Relaxed structures from a DFT study of AuMe3(PMe3) adsorbed on α-cristobalite SiO2(101) with 4.9 single silanols per nm²

They can include metastable forms and reference structures, such as a clean host or a free molecule. Learned potentials proposed many of the starting structures, and made any amorphous part.

A slab (AuC6H34O64PSi32), relaxed in r2SCAN+rVV10 with the first 40 atoms held:
138
Lattice="12.8567 0 0 -2.0524 12.6918 0 0 0 32" pbc="T T F"
H 7.08 2.814 5
H 3.353 5.987 5
H -0.375 9.16 5
H 8.755 12.333 5
H 1.73 0.184 5.474
H 10.859 3.357 5.474
H 7.132 6.53 5.474
H 3.405 9.703 5.474
O 5.86 1.102 6.332
O 2.133 4.275 6.332
O 11.262 7.448 6.332
O 7.535 10.621 6.332
Si 6.589 2.542 6.355
Si 2.862 5.715 6.355
Si -0.866 8.888 6.355
Si 8.264 12.061 6.355
Si 2.254 0.294 6.843
O 9.267 0.518 6.773
Si 11.383 3.467 6.843
O 5.539 3.691 6.773
Si 7.656 6.64 6.843
O 1.812 6.864 6.773
Si 3.929 9.813 6.843
O 10.941 10.037 6.773
O 0 2.816 6.898
O 9.129 5.989 6.898
O 5.402 9.162 6.898
O 1.675 12.335 6.898
Si 5.232 0.017 7.345
O 2.383 1.84 7.29
Si 1.505 3.19 7.345
O 11.512 5.013 7.29
Si 10.634 6.363 7.345
O 7.785 8.186 7.29
Si 6.907 9.536 7.345
O 4.058 11.358 7.29
O 7.806 2.577 7.414
O 4.078 5.75 7.414
O 0.351 8.923 7.414
O 9.48 12.096 7.414
Si 1.648 8.066 7.845
Si 10.781 11.238 7.848
Si 9.105 1.717 7.854
O 10.407 2.674 7.864
Si 5.378 4.892 7.855
O 6.68 5.848 7.864
O 2.954 9.017 7.866
O -0.775 12.195 7.863
O 5.262 0.665 8.822
O 1.514 3.824 8.831
O 10.639 7.011 8.82
O 6.949 10.16 8.833
O 8.913 1.133 9.348
O 1.427 7.488 9.335
O 10.607 10.643 9.338
O 5.186 4.333 9.36
O 1.774 11.684 10.231
Si 4.608 0.411 10.269
O 0.073 2.193 10.296
Si 0.867 3.6 10.29
O 9.226 5.334 10.26
Si 9.989 6.762 10.271
O 5.524 8.496 10.27
Si 6.309 9.914 10.289
O 3.585 1.608 10.621
O -0.131 4.821 10.637
O 8.967 7.96 10.63
O 5.281 11.116 10.615
Si 1.955 7.693 10.847
Si 9.407 1.331 10.88
Si 5.675 4.518 10.895
Si -1.751 10.876 10.86
O 3.415 7.032 11.019
O 10.877 0.706 11.1
O 7.15 3.907 11.108
O -0.283 10.248 11.107
O 9.526 2.898 11.25
O 2.11 9.258 11.222
O -1.624 12.444 11.204
O 5.781 6.076 11.315
O 5.772 0.414 11.391
Si 12.414 1.103 11.386
O 2.048 3.616 11.398
Si 8.695 4.275 11.374
O 11.173 6.801 11.369
Si 4.939 7.452 11.355
O 7.461 9.927 11.423
Si 1.263 10.628 11.351
O 8.36 0.553 11.84
Si 3.356 2.738 11.761
O 4.638 3.72 11.845
Si -0.361 5.963 11.761
O 0.919 6.951 11.841
Si 8.808 9.096 11.782
O 10.059 10.116 11.825
Si 5.041 12.243 11.756
O 5.098 8.207 12.79
O 1.475 11.284 12.831
O 12.571 1.685 12.889
O 8.881 4.931 12.853
H 0.611 1.828 13.216
O 3.007 2.033 13.186
H 9.785 4.94 13.192
O -0.722 5.339 13.211
H 2.369 11.209 13.194
O 4.692 11.52 13.173
H 3.378 1.159 13.349
H 8.269 7.583 13.325
O 8.73 8.425 13.256
H 5.067 10.643 13.319
H 4.664 7.798 13.547
H -1.063 8.366 13.471
H 3.55 5.824 13.606
H -0.017 5.116 13.836
H 2.687 8.78 13.785
H -0.061 9.658 14.151
C -0.852 8.941 14.373
C 3.516 5.875 14.699
H 11.094 9.47 14.657
H 1.354 4.056 14.883
C 2.579 8.637 14.864
H 3.609 4.86 15.082
H 4.357 6.465 15.073
H 10.849 6.195 15.173
Au 1.695 6.741 15.223
H 2.011 9.488 15.246
H 3.568 8.669 15.327
C 1.026 4.77 15.646
P -0.323 7.825 15.698
H -0.046 4.642 15.816
C 11.056 6.827 16.036
H 10.2 7.479 16.217
H 1.54 4.482 16.567
H 11.223 6.191 16.906
H 0.615 9.598 17.044
C -0.201 8.887 17.168
H -1.134 9.432 17.325
H 0.008 8.272 18.044

A slab (AuC6H34O64PSi32), relaxed in r2SCAN+rVV10 with the first 40 atoms held:
138
Lattice="12.8567 0 0 -2.0524 12.6918 0 0 0 32" pbc="T T F"
H 7.08 2.814 5
H 3.353 5.987 5
H -0.375 9.16 5
H 8.755 12.333 5
H 1.73 0.184 5.474
H 10.859 3.357 5.474
H 7.132 6.53 5.474
H 3.405 9.703 5.474
O 5.86 1.102 6.332
O 2.133 4.275 6.332
O 11.262 7.448 6.332
O 7.535 10.621 6.332
Si 6.589 2.542 6.355
Si 2.862 5.715 6.355
Si -0.866 8.888 6.355
Si 8.264 12.061 6.355
Si 2.254 0.294 6.843
O 9.267 0.518 6.773
Si 11.383 3.467 6.843
O 5.539 3.691 6.773
Si 7.656 6.64 6.843
O 1.812 6.864 6.773
Si 3.929 9.813 6.843
O 10.941 10.037 6.773
O 0 2.816 6.898
O 9.129 5.989 6.898
O 5.402 9.162 6.898
O 1.675 12.335 6.898
Si 5.232 0.017 7.345
O 2.383 1.84 7.29
Si 1.505 3.19 7.345
O 11.512 5.013 7.29
Si 10.634 6.363 7.345
O 7.785 8.186 7.29
Si 6.907 9.536 7.345
O 4.058 11.358 7.29
O 7.806 2.577 7.414
O 4.078 5.75 7.414
O 0.351 8.923 7.414
O 9.48 12.096 7.414
Si 9.104 1.718 7.847
Si 10.777 11.237 7.849
O 10.407 2.674 7.864
Si 5.38 4.892 7.852
O 6.68 5.849 7.864
Si 1.65 8.067 7.856
O 2.954 9.02 7.863
O -0.775 12.191 7.864
O 5.291 0.646 8.821
O 1.509 3.808 8.843
O 10.661 7.017 8.815
O 6.909 10.187 8.824
O 8.894 1.131 9.334
O 10.561 10.656 9.339
O 5.215 4.318 9.357
O 1.461 7.513 9.363
O 9.208 5.351 10.226
Si 4.608 0.419 10.256
O 0.082 2.164 10.31
Si 0.879 3.573 10.312
Si 9.99 6.769 10.253
O 5.487 8.534 10.263
Si 6.261 9.959 10.282
O 1.732 11.717 10.252
O 3.603 1.657 10.517
O 8.968 7.968 10.594
O -0.115 4.792 10.684
O 5.251 11.163 10.65
Si 9.405 1.347 10.853
Si 5.689 4.54 10.889
Si 1.946 7.729 10.896
Si 11.074 10.844 10.862
O -0.312 10.214 11.04
O 10.863 0.693 11.054
O 3.412 7.099 11.121
O 9.552 2.918 11.199
O 7.164 3.942 11.175
O 5.784 6.104 11.268
O 2.068 9.29 11.291
O -1.648 12.408 11.252
O 5.75 0.434 11.397
Si 12.393 1.074 11.383
O 2.056 3.563 11.429
Si 8.728 4.292 11.36
O 11.152 6.783 11.373
Si 4.952 7.489 11.385
O 7.442 9.966 11.387
Si 1.21 10.655 11.367
Si 3.401 2.709 11.726
Si 8.752 9.092 11.743
O 8.351 0.626 11.837
O 4.65 3.737 11.845
Si -0.376 5.958 11.78
O 10.038 10.067 11.833
Si 5.041 12.304 11.792
O 0.895 6.951 11.851
O 9.005 4.938 12.835
O 1.429 11.281 12.848
O 12.494 1.67 12.89
O 5.134 8.139 12.86
O 3.22 1.763 13.039
H 1.282 12.227 12.982
H 9.934 4.939 13.116
H 6.027 8.388 13.131
O -0.787 5.345 13.229
O 8.406 8.371 13.163
H 0.489 1.612 13.331
H 8.789 7.502 13.318
O 4.9 11.684 13.277
H 4.131 11.13 13.445
H 6.373 2.845 13.462
H -0.162 4.813 13.737
H 3.33 2.138 13.934
H 6.378 5.772 13.907
H 2.398 5.927 13.946
H 1.176 3.578 14.168
H 4.104 6.305 14.192
C 6.655 2.767 14.511
H 7.735 2.9 14.599
C 3.218 5.889 14.664
H 6.382 1.774 14.868
C 6.566 5.594 14.966
H 7.644 5.546 15.126
C 1.388 3.774 15.225
Au 3.462 3.92 15.365
P 5.791 4.038 15.475
H 0.931 4.719 15.526
H 6.137 6.422 15.532
H 2.951 6.524 15.515
H 2.692 1.319 15.829
H 0.983 2.959 15.825
H 4.449 1.377 16.012
C 3.525 1.936 16.175
C 6.382 3.789 17.174
H 7.473 3.802 17.208
H 3.396 2.063 17.254
H 6.018 2.832 17.545
H 5.993 4.581 17.815

A slab (AuC6H34O64PSi32), relaxed in r2SCAN+rVV10 with the first 40 atoms held:
138
Lattice="12.8567 0 0 -2.0524 12.6918 0 0 0 32" pbc="T T F"
H 7.08 2.814 5
H 3.353 5.987 5
H -0.375 9.16 5
H 8.755 12.333 5
H 1.73 0.184 5.474
H 10.859 3.357 5.474
H 7.132 6.53 5.474
H 3.405 9.703 5.474
O 5.86 1.102 6.332
O 2.133 4.275 6.332
O 11.262 7.448 6.332
O 7.535 10.621 6.332
Si 6.589 2.542 6.355
Si 2.862 5.715 6.355
Si -0.866 8.888 6.355
Si 8.264 12.061 6.355
Si 2.254 0.294 6.843
O 9.267 0.518 6.773
Si 11.383 3.467 6.843
O 5.539 3.691 6.773
Si 7.656 6.64 6.843
O 1.812 6.864 6.773
Si 3.929 9.813 6.843
O 10.941 10.037 6.773
O 0 2.816 6.898
O 9.129 5.989 6.898
O 5.402 9.162 6.898
O 1.675 12.335 6.898
Si 5.232 0.017 7.345
O 2.383 1.84 7.29
Si 1.505 3.19 7.345
O 11.512 5.013 7.29
Si 10.634 6.363 7.345
O 7.785 8.186 7.29
Si 6.907 9.536 7.345
O 4.058 11.358 7.29
O 7.806 2.577 7.414
O 4.078 5.75 7.414
O 0.351 8.923 7.414
O 9.48 12.096 7.414
Si 5.378 4.895 7.848
Si 1.651 8.065 7.849
Si 9.106 1.719 7.852
O 10.407 2.675 7.866
O 6.682 5.846 7.864
O 2.953 9.022 7.862
Si 10.778 11.236 7.852
O -0.776 12.192 7.864
O 5.24 0.643 8.836
O 1.495 3.82 8.833
O 10.662 7 8.825
O 6.96 10.188 8.816
O 5.176 4.334 9.348
O 1.475 7.474 9.34
O 10.575 10.642 9.34
O 8.912 1.146 9.351
O 5.507 8.503 10.195
Si 6.28 9.924 10.245
Si 4.573 0.423 10.288
O 0.048 2.188 10.298
Si 0.845 3.601 10.294
O 9.242 5.335 10.27
Si 10.02 6.758 10.279
O 1.697 11.723 10.278
O 3.611 1.665 10.643
O 8.985 7.958 10.606
O 5.244 11.12 10.563
O -0.148 4.822 10.652
Si 9.386 1.337 10.887
Si 5.685 4.544 10.868
Si 1.97 7.715 10.863
Si 11.064 10.855 10.87
O 10.85 0.709 11.135
O 7.145 3.889 11.071
O 3.444 7.102 11.105
O -0.331 10.216 11.1
O 2.091 9.289 11.194
O -1.669 12.425 11.219
O 9.497 2.893 11.299
O 5.834 6.107 11.256
Si 4.988 7.479 11.345
O 5.741 0.381 11.413
Si 12.397 1.099 11.39
O 2.023 3.598 11.399
Si 8.683 4.285 11.366
O 11.177 6.797 11.402
O 7.422 9.943 11.392
Si 1.203 10.628 11.374
Si 8.749 9.084 11.746
Si 5.02 12.219 11.731
O 8.326 0.546 11.828
Si 3.368 2.797 11.783
O 4.638 3.8 11.843
Si -0.341 5.965 11.796
O 0.932 6.958 11.834
O 10.008 10.093 11.836
O 8.929 5.022 12.797
O 5.206 8.205 12.795
O 12.556 1.694 12.892
O 1.351 11.218 12.876
H 4.929 10.482 13.128
O 4.785 11.439 13.146
H 0.59 1.895 13.205
O 3.064 2.151 13.236
H 6.102 8.138 13.154
O 8.406 8.362 13.168
H 2.241 11.384 13.203
O -0.492 5.342 13.279
H 8.811 7.5 13.319
H 11.52 4.935 13.493
H 5.92 1.99 13.645
H 8.611 4.564 13.592
H 3.817 1.865 13.77
H 7.498 12.562 13.763
H 6.16 4.535 14.026
H 10.818 0.959 14.342
C 10.104 0.193 14.645
C 6.008 1.847 14.725
H 5.967 0.781 14.946
C 6.725 4.586 14.958
H 7.337 5.489 14.979
H 8.595 12.034 15.062
H 5.181 2.356 15.227
Au 7.806 2.827 15.284
H 10.458 3.506 15.343
H 5.305 11.801 15.426
H 9.485 4.984 15.458
C 9.551 3.942 15.774
H 6.011 4.638 15.783
P 8.947 0.855 15.868
C 5.854 12.128 16.308
H 6.476 11.308 16.672
H 9.666 3.946 16.861
H 5.142 12.415 17.082
H 10.746 1.825 17.155
C 9.973 1.085 17.352
H 10.441 0.14 17.633
H 9.355 1.441 18.177

A slab (H16O64Si32), relaxed in r2SCAN+rVV10 with the first 40 atoms held:
112
Lattice="12.8567 0 0 -2.0524 12.6918 0 0 0 25" pbc="T T F"
H 7.08 2.814 5
H 3.353 5.987 5
H -0.375 9.16 5
H 8.755 12.333 5
H 1.73 0.184 5.474
H 10.859 3.357 5.474
H 7.132 6.53 5.474
H 3.405 9.703 5.474
O 5.86 1.102 6.332
O 2.133 4.275 6.332
O 11.262 7.448 6.332
O 7.535 10.621 6.332
Si 6.589 2.542 6.355
Si 2.862 5.715 6.355
Si -0.866 8.888 6.355
Si 8.264 12.061 6.355
Si 2.254 0.294 6.843
O 9.267 0.518 6.773
Si 11.383 3.467 6.843
O 5.539 3.691 6.773
Si 7.656 6.64 6.843
O 1.812 6.864 6.773
Si 3.929 9.813 6.843
O 10.941 10.037 6.773
O 0 2.816 6.898
O 9.129 5.989 6.898
O 5.402 9.162 6.898
O 1.675 12.335 6.898
Si 5.232 0.017 7.345
O 2.383 1.84 7.29
Si 1.505 3.19 7.345
O 11.512 5.013 7.29
Si 10.634 6.363 7.345
O 7.785 8.186 7.29
Si 6.907 9.536 7.345
O 4.058 11.358 7.29
O 7.806 2.577 7.414
O 4.078 5.75 7.414
O 0.351 8.923 7.414
O 9.48 12.096 7.414
Si 1.645 8.064 7.849
Si 9.106 1.719 7.855
O 10.408 2.674 7.863
Si 5.377 4.893 7.854
O 6.68 5.847 7.865
O 2.954 9.014 7.866
Si 10.782 11.239 7.852
O -0.774 12.195 7.862
O 5.26 0.655 8.825
O 1.539 3.836 8.82
O 10.652 7.006 8.822
O 6.931 10.141 8.841
O 1.399 7.489 9.337
O 8.917 1.157 9.358
O 5.178 4.337 9.36
O 10.605 10.672 9.353
O 0.075 2.16 10.209
O 9.192 5.345 10.234
O 1.79 11.646 10.236
Si 4.598 0.387 10.267
Si 0.86 3.576 10.254
Si 9.985 6.76 10.266
O 5.462 8.518 10.306
Si 6.288 9.915 10.301
O 3.561 1.578 10.606
O -0.164 4.775 10.589
O 8.975 7.969 10.612
O 5.286 11.143 10.618
Si 9.394 1.371 10.894
Si 5.644 4.518 10.902
Si 1.905 7.662 10.862
Si 11.082 10.888 10.888
O 3.373 7.011 11.012
O 10.867 0.763 11.135
O 7.124 3.925 11.129
O -0.302 10.276 11.134
O 9.503 2.936 11.276
O 5.734 6.075 11.339
O 2.053 9.218 11.269
O -1.657 12.455 11.264
O 5.758 0.422 11.395
Si 12.415 1.137 11.364
O 2.017 3.581 11.385
Si 8.667 4.313 11.374
O 11.15 6.761 11.386
Si 4.885 7.448 11.37
O 7.442 9.917 11.43
Si 1.251 10.617 11.376
Si 3.33 2.708 11.745
Si -0.398 5.886 11.747
O 8.347 0.586 11.845
O 4.604 3.701 11.835
O 0.878 6.878 11.838
Si 8.789 9.08 11.785
O 10.025 10.12 11.83
Si 5.036 12.267 11.757
O -0.215 1.851 12.815
O 8.857 5.017 12.833
O 5.009 8.185 12.82
O 1.491 11.304 12.835
H 0.685 1.797 13.166
O 2.973 1.993 13.164
H 9.758 5.026 13.183
O -0.742 5.146 13.154
H 8.543 7.414 13.247
O 8.654 8.37 13.23
H 2.4 11.269 13.165
O 4.687 11.551 13.178
H 3.339 1.117 13.325
H -0.445 4.234 13.258
H 5.142 10.725 13.376
H 4.927 7.646 13.609

The free adsorbate (AuC6H18P), relaxed in r2SCAN+rVV10:
26
AuC6H18P
Au 1 -0.551 -0.272
C 0.2 -2.496 -0.029
H 0.959 -3.253 -0.221
H -0.632 -2.663 -0.72
H -0.177 -2.64 0.988
C 2.808 -1.437 -0.768
H 2.652 -2.086 -1.631
H 3.134 -2.054 0.071
H 3.57 -0.694 -0.998
C 1.932 1.336 -0.552
H 1.302 2.213 -0.382
H 2.79 1.401 0.121
H 2.309 1.386 -1.576
C -1.638 1.562 -1.049
P -1.002 0.491 0.274
C -0.867 1.596 1.711
C -2.43 -0.554 0.687
H -1.861 0.954 -1.925
H -2.544 2.085 -0.734
H -0.874 2.289 -1.323
H -0.076 2.325 1.532
H -0.597 1.01 2.589
H -1.808 2.116 1.9
H -3.306 0.054 0.922
H -2.186 -1.183 1.543
H -2.658 -1.208 -0.154
